Relaxed surfaces of MgIr4B4 (P42/n)

Miller indices refer to the conventional cell with roughly a = 7.5 Å, c = 4.0 Å. A slab's termination, or an adsorbate's site, needn't be the most stable one. Unless it was free, the lattice is the bulk crystal's, which may come from another functional.

A (100) slab (32 B, 32 Ir and 8 Mg atoms), relaxed in r2SCAN with the first 34 atoms held:
72
Lattice="7.4733 0 0 0 7.9965 0 0 0 29.2667" pbc="T T F"
Ir 6.772 0.527 11.734
Ir 6.772 4.526 11.734
B 3.934 0.534 12.059
Ir 4.768 2.526 12.064
B 3.934 4.532 12.059
Ir 4.768 6.525 12.064
B 6.767 2.533 12.568
B 6.767 6.531 12.568
B 0.706 1.465 12.962
B 0.706 5.463 12.962
Ir 2.706 1.472 13.466
B 3.54 3.464 13.471
Ir 2.706 5.47 13.466
B 3.54 7.463 13.471
Ir 0.701 3.471 13.796
Ir 0.701 7.469 13.796
Mg 5.605 1 14.633
Mg 5.605 4.998 14.633
Ir 3.035 3.471 15.471
Ir 3.035 7.469 15.471
Ir 1.031 1.472 15.8
B 0.197 3.464 15.795
Ir 1.031 5.47 15.8
B 0.197 7.463 15.795
B 3.03 1.465 16.305
B 3.03 5.463 16.305
B 4.443 2.533 16.699
B 4.443 6.531 16.699
B 7.276 0.534 17.208
Ir 6.442 2.526 17.203
B 7.276 4.532 17.208
Ir 6.442 6.525 17.203
Ir 4.438 0.527 17.533
Ir 4.438 4.526 17.533
Mg 5.607 4.35 7.653
Ir 2.857 3.458 8.152
Ir 0.913 5.376 8.23
B 0.47 3.406 8.284
Ir 0.98 1.462 8.409
B 3.089 5.453 8.373
B 0.464 7.416 8.521
B 3.099 1.423 8.556
Ir 2.603 7.401 8.628
B 4.401 2.514 9.115
B 4.281 6.491 9.385
B 6.985 0.521 9.555
B 7.194 4.511 9.629
Ir 6.403 2.567 9.72
Ir 6.366 6.49 9.726
Ir 4.512 0.578 10.046
Ir 4.434 4.522 10.102
Mg 1.903 5.47 10.733
Mg 1.854 1.157 10.818
Mg 1.883 5.156 18.448
Mg 1.834 1.471 18.534
Ir 6.776 0.523 19.165
Ir 6.698 4.576 19.22
Ir 4.844 2.492 19.541
Ir 4.807 6.565 19.547
B 4.016 0.513 19.638
B 4.225 4.519 19.711
B 6.929 2.493 19.882
B 6.809 6.513 20.152
Ir 1.134 3.402 20.638
B 3.272 3.418 20.746
B 0.637 5.421 20.711
B 0.648 1.455 20.894
Ir 2.757 5.46 20.858
Ir 2.823 1.377 21.037
B 3.267 7.404 20.983
Ir 0.88 7.457 21.114
Mg 5.603 0.352 21.614

A (100) slab (16 B, 16 Ir and 4 Mg atoms), relaxed in r2SCAN with the first 14 atoms held:
36
Lattice="3.9982 0 0 0 7.4733 0 0 0 28.4293" pbc="T T F"
B 2.533 3.03 11.731
B 1.465 4.443 12.125
Ir 1.472 6.442 12.629
B 3.464 7.276 12.634
Ir 3.471 4.438 12.959
Mg 1 1.868 13.796
Ir 3.471 6.772 14.633
B 3.464 3.934 14.958
Ir 1.472 4.768 14.963
B 1.465 6.767 15.467
B 2.533 0.706 15.861
Ir 2.526 2.706 16.366
B 0.534 3.54 16.371
Ir 0.527 0.701 16.695
B 3.445 4.188 7.633
Ir 1.45 4.676 7.607
Ir 3.458 6.405 7.686
B 1.458 6.816 7.791
B 2.537 0.618 8.419
B 0.53 3.232 8.703
Ir 2.545 2.652 8.951
Ir 0.567 0.785 9.221
Mg 0.698 5.564 9.99
Ir 0.533 2.997 10.919
B 0.543 0.275 11.236
Ir 2.535 1.041 11.255
Mg 1.457 5.552 17.696
Ir 0.557 3.035 18.341
Ir 2.528 1.089 18.744
B 0.503 0.269 18.776
B 2.504 3.163 19.176
B 1.431 4.333 20.132
B 3.4 6.946 20.077
Ir 3.438 4.685 20.183
Ir 1.403 6.51 20.162
Mg 0.332 1.841 20.719

A (130) slab (40 B, 40 Ir and 10 Mg atoms), relaxed in r2SCAN with the first 30 atoms held:
90
Lattice="3.9982 0 0 0 23.6328 0 0 0 25.3157" pbc="T T F"
Ir 2.526 2.345 10.634
Ir 1.472 14.161 10.634
B 0.534 3.135 10.902
B 3.464 14.951 10.902
B 1.465 6.482 11.066
B 2.533 18.298 11.066
B 2.533 7.698 11.887
B 1.465 19.514 11.887
B 3.464 11.045 12.05
B 0.534 22.861 12.05
Ir 2.526 0.018 12.318
Ir 1.472 11.835 12.318
Ir 0.527 2.024 12.64
Ir 3.471 13.84 12.64
Mg 2.999 4.727 12.658
Ir 0.527 7.429 12.676
Mg 1 16.543 12.658
Ir 3.471 19.246 12.676
Ir 2.526 9.435 12.997
Ir 1.472 21.251 12.997
B 0.534 10.224 13.266
B 3.464 22.041 13.266
B 2.533 1.755 13.429
B 1.465 13.572 13.429
B 1.465 2.971 14.25
B 2.533 14.788 14.25
B 0.534 6.319 14.413
B 3.464 18.135 14.413
Ir 2.526 7.108 14.682
Ir 1.472 18.924 14.682
B 1.524 4.987 7.458
B 0.573 8.933 7.538
B 2.474 16.803 7.458
B 3.425 20.749 7.538
Ir 2.556 9.422 7.644
Ir 1.442 21.238 7.644
Mg 3.398 2.221 7.877
Mg 0.6 14.038 7.877
Ir 3.515 5 7.987
Ir 0.483 16.816 7.987
Ir 0.544 11.197 8.105
Ir 3.454 23.014 8.105
B 3.486 7.656 8.207
B 0.512 19.472 8.207
Ir 1.479 6.966 8.252
B 2.554 11.469 8.292
Ir 2.519 18.782 8.252
B 1.445 23.285 8.292
B 2.507 0.473 9.544
B 1.492 12.29 9.544
B 3.474 3.94 9.689
B 0.524 15.756 9.689
Ir 1.482 4.758 9.961
Ir 2.516 16.574 9.961
Mg 2.914 9.498 10.171
Mg 1.084 21.314 10.171
Ir 0.557 0.405 10.343
Ir 3.458 6.749 10.255
Ir 3.441 12.222 10.343
Ir 0.54 18.565 10.255
Ir 0.557 9.048 14.973
Ir 3.441 20.864 14.973
Ir 3.458 2.705 15.061
Mg 1.084 11.772 15.144
Ir 0.54 14.521 15.061
Mg 2.914 23.588 15.144
Ir 1.482 4.695 15.354
Ir 2.516 16.512 15.354
B 3.474 5.513 15.627
B 0.524 17.329 15.627
B 2.507 8.98 15.771
B 1.492 20.796 15.771
B 1.445 9.8 17.023
B 2.554 21.617 17.023
B 3.486 1.797 17.109
Ir 1.479 2.487 17.064
B 0.512 13.614 17.109
Ir 2.519 14.304 17.064
Ir 3.454 10.072 17.211
Ir 0.544 21.888 17.211
Ir 3.515 4.454 17.328
Ir 0.483 16.27 17.328
Mg 3.398 7.232 17.438
Mg 0.6 19.048 17.438
Ir 2.556 0.031 17.672
Ir 1.442 11.848 17.672
B 0.573 0.52 17.777
B 3.425 12.337 17.777
B 1.524 4.466 17.858
B 2.474 16.282 17.858

A (150) slab (56 B, 56 Ir and 14 Mg atoms), relaxed in r2SCAN with the first 56 atoms held:
126
Lattice="3.9982 0 0 0 38.1067 0 0 0 24.5795" pbc="T T F"
Mg 2.999 12.458 10.091
Mg 1 31.511 10.091
B 0.534 6.927 10.17
B 3.464 25.981 10.17
Ir 2.526 7.744 10.338
Ir 1.472 26.797 10.338
B 1.465 3.585 10.423
Ir 0.527 9.774 10.408
B 2.533 22.639 10.423
Ir 3.471 28.827 10.408
Ir 3.471 3.417 11.24
B 2.533 9.605 11.225
Ir 0.527 22.47 11.24
B 1.465 28.659 11.225
Ir 1.472 5.447 11.31
Ir 2.526 24.5 11.31
B 3.464 6.264 11.478
B 0.534 25.317 11.478
Mg 1 0.733 11.557
B 0.534 14.255 11.636
Mg 2.999 19.786 11.557
B 3.464 33.309 11.636
Ir 2.526 15.072 11.804
Ir 1.472 34.125 11.804
B 1.465 10.914 11.889
Ir 0.527 17.102 11.874
B 2.533 29.967 11.889
Ir 3.471 36.155 11.874
Ir 3.471 10.745 12.705
B 2.533 16.934 12.691
Ir 0.527 29.798 12.705
B 1.465 35.987 12.691
Ir 1.472 12.775 12.775
Ir 2.526 31.828 12.775
B 3.464 13.592 12.944
B 0.534 32.645 12.944
Mg 1 8.061 13.023
Mg 2.999 27.114 13.023
B 3.464 2.53 13.101
B 0.534 21.584 13.101
Ir 1.472 3.347 13.27
Ir 3.471 5.377 13.34
Ir 2.526 22.4 13.27
Ir 0.527 24.43 13.34
B 1.465 18.242 13.354
B 2.533 37.295 13.354
Ir 2.526 1.05 14.241
B 1.465 5.208 14.156
Ir 3.471 18.073 14.171
Ir 1.472 20.103 14.241
B 2.533 24.262 14.156
Ir 0.527 37.127 14.171
B 0.534 1.867 14.409
B 3.464 20.92 14.409
Mg 1 15.389 14.488
Mg 2.999 34.443 14.488
B 3.433 11.538 7.458
B 0.529 30.653 7.48
Ir 1.446 12.024 7.599
Ir 2.505 31.144 7.621
B 2.48 7.624 7.831
B 1.507 26.712 7.838
Ir 0.483 32.923 7.762
Mg 3.528 35.997 7.821
Ir 3.457 13.733 7.919
B 2.488 33.217 8.046
B 1.46 14.08 8.2
Ir 0.487 7.734 8.341
B 0.511 10.359 8.283
Ir 3.499 26.81 8.345
B 3.465 29.459 8.299
Ir 2.522 9.695 8.399
Ir 1.458 28.78 8.414
Mg 0.632 5.026 8.515
Mg 3.251 24.11 8.506
B 0.598 0 8.863
Ir 2.596 0.46 8.923
B 3.418 18.976 8.92
B 1.428 34.335 8.937
B 2.532 15.277 8.959
Ir 0.569 2.264 9.111
Ir 1.433 19.517 9.065
Ir 3.454 21.337 9.092
B 2.574 2.58 9.346
B 1.454 21.554 9.51
Ir 0.555 15.263 9.799
B 0.517 17.86 9.843
Ir 3.41 34.226 9.813
Ir 1.46 36.236 9.824
Ir 2.533 17.183 9.899
B 3.473 37.111 10.035
B 0.525 28.842 14.545
B 3.481 9.987 14.737
Ir 1.465 10.664 14.681
Ir 3.444 12.585 14.781
Ir 2.538 29.718 14.756
Ir 0.589 31.728 14.766
B 2.544 6.293 15.07
B 1.424 25.267 15.234
Ir 0.544 6.51 15.487
Ir 2.566 8.331 15.514
Ir 3.429 25.583 15.469
B 1.467 12.57 15.62
B 2.57 31.619 15.643
B 0.581 8.871 15.66
Ir 1.403 27.387 15.657
B 3.401 27.848 15.716
Mg 0.747 3.737 16.073
Mg 3.367 22.822 16.064
Ir 0.499 1.037 16.234
Ir 1.476 18.152 16.181
Ir 3.512 20.113 16.238
Ir 2.54 37.174 16.166
B 3.487 17.488 16.296
B 0.534 36.494 16.28
B 2.538 13.767 16.379
B 1.51 32.736 16.534
B 2.491 1.135 16.742
Ir 0.542 14.114 16.66
B 1.519 20.223 16.748
Mg 0.47 29.957 16.758
Ir 3.516 33.031 16.817
Ir 2.552 15.823 16.98
Ir 1.493 34.81 16.959
B 0.565 16.309 17.121
B 3.469 35.301 17.099

A (120) slab (32 B, 32 Ir and 8 Mg atoms), relaxed in r2SCAN with the first 29 atoms held:
72
Lattice="3.9982 0 0 0 16.7109 0 0 0 28.3754" pbc="T T F"
Ir 1.472 4.578 11.515
Ir 2.526 2.106 11.847
Ir 3.471 6.518 12.116
B 0.534 2.85 12.225
B 1.465 12.241 12.173
Mg 1 9.191 12.517
B 0.534 15.532 12.808
B 1.465 6.141 12.86
Ir 3.471 11.864 12.917
Ir 2.526 16.276 13.186
Ir 1.472 13.804 13.519
Ir 0.527 1.505 13.787
B 2.533 7.228 13.844
B 3.464 14.548 13.896
Mg 2.999 4.178 14.188
B 2.533 1.127 14.531
B 3.464 10.519 14.48
Ir 0.527 6.851 14.588
Ir 1.472 11.262 14.857
Ir 2.526 8.791 15.19
B 1.465 2.215 15.515
Ir 3.471 13.202 15.459
B 0.534 9.534 15.567
Mg 1 15.875 15.859
B 0.534 5.505 16.151
B 1.465 12.825 16.202
Ir 3.471 1.837 16.259
Ir 2.526 6.249 16.528
Ir 1.472 3.777 16.861
B 2.461 10.369 7.364
Mg 2.338 8.013 7.703
Ir 0.467 10.131 7.937
B 3.409 14.105 8.053
Ir 1.425 14.568 8.225
Ir 2.505 12.06 8.519
B 0.495 12.755 8.571
Ir 3.442 16.261 8.917
B 1.519 5.123 9.039
Mg 3.413 2.375 9.11
B 1.433 16.509 9.149
B 0.522 8.776 9.428
Ir 3.517 5.1 9.561
Ir 2.507 9.578 9.919
Ir 1.473 7.03 10.132
Ir 0.539 11.523 10.428
B 2.499 0.419 10.506
B 3.46 7.782 10.49
Mg 1.107 14.284 10.743
B 3.462 3.831 11.137
B 2.549 11.251 11.144
Ir 0.547 0.227 11.286
Ir 0.554 8.129 17.093
B 3.466 4.531 17.243
B 2.559 13.915 17.24
Mg 1.226 10.772 17.623
B 2.507 7.919 17.876
Ir 0.556 13.526 17.916
B 3.431 0.606 17.999
Ir 1.433 1.298 18.193
Ir 2.506 15.508 18.614
Ir 3.497 3.226 18.773
B 0.519 16.291 19.034
B 1.444 8.525 19.24
B 1.508 3.2 19.283
Mg 3.364 5.951 19.297
Ir 3.455 8.761 19.469
B 0.527 12.287 19.781
Ir 2.54 12.944 19.809
Ir 1.446 10.463 20.148
B 3.434 10.938 20.307
Ir 0.498 14.768 20.406
B 2.49 14.699 20.938
